CaZrTeO6 (P312)

CaZrTeO6 was built from CaSnTeO6 (P312; itself a constructed crystal) by replacing Sn by Zr.

How was it computed?
Our DFT code relaxed the cell in r2SCAN, with our DFT code's soft PAW datasets, plane waves to 500 eV, Gaussian smearing of 0.02 eV. That geometry also served for the hybrid HSE06 (VASP).

Computing times, on virtual CPUs of a shared AMD EPYC server
Method | k-points | One run
r2SCAN (our DFT code) | 5×5×5 | 35 s on 1 CPU
r2SCAN (VASP) | 5×5×5 | not given
TPSS (VASP) | 5×5×5 | not given
HISS+SOC (our DFT code) | 3×3×3 | 3.4 min on 2 CPUs
HSE06 (VASP) | 3×3×3 | not given
HSE06+BSE (VASP) | 6×6×5 | not given
One run is the wall time to compute the 9-atom cell from scratch, at fixed geometry with those k-points, plus any analysis of its bands, orbitals and charges, which differs between methods. The time of a method with +BSE in its name includes its semilocal bands and screening, but not the run whose gap it borrows.

Spin-orbit coupling is left out of the properties listed below, though the crystal holds Te. For the thermal conductivity, force constants were fitted to randomly displaced supercells, with k-meshes of their own, for the phonons' Boltzmann equation with three-phonon, four-phonon and isotope scattering. The crystal is perfect, ordered and at its 0 K volume, and conduction and scattering by electrons are left out. With r2SCAN or PBEsol, half of about 90 measured crystals came within a fifth and nine in ten within a factor of 2, not counting the softest and most anharmonic, for which no value is given. A learned potential lacks long-range dipole forces, and is typically 10 to 25% from DFT.

Where are the atoms?
The crystal is trigonal (P312). Its primitive cell in extended XYZ format, in Å:
9
Lattice="5.3715 0 0 -2.6858 4.6519 0 0 0 4.9362" pbc="T T T"
O 1.972 0.112 3.541
O 4.289 1.652 3.541
O 1.797 2.889 3.541
O 3.575 2.889 1.395
O 3.4 0.112 1.395
O 1.082 1.652 1.395
Ca 0 0 0
Zr 0 3.101 2.468
Te 2.686 1.551 2.468

What does the calculation predict?
Method | Band gap (eV) | Formation energy (eV/atom) | Volume per atom (Å³) | Mean lattice thermal conductivity at 300 K (W/(m K))
r2SCAN | 3.44 | −2.515 | 13.70 | 6.0
HSE06 | 4.54 | n/a | n/a | n/a

In r2SCAN the gap is indirect; the valence edge is mainly O p; the conduction edge is mainly Zr d, O p and Te s. Excitons were added by the Bethe-Salpeter equation (HSE06+BSE, in VASP), on r2SCAN bands moved rigidly to the gap of HSE06. In tests, such excitons' binding energies lay 10 to 90% above those of published calculations. The ions are held still. In a polar crystal their screening weakens the real binding, at times severalfold if it is well under 1 eV. The equation's k-mesh and limited bands can put its refractive index 5% off, or 10% near the absorption edge. HSE06's gap is often 1 to 3 eV too narrow in a wide-gap crystal, and about 1 eV in a thin film, which puts the excitons too low by as much, and an index up to 15% too high. In HSE06+BSE, the lowest direct exciton's binding energy is 1.02 eV and the mean refractive index at 589 nm is 1.97. The binding energy counts from the smallest direct gap, and that exciton is dark or weak.

What is known of its stability?
At 0 K, r2SCAN finds no imaginary vibration at the zone centre.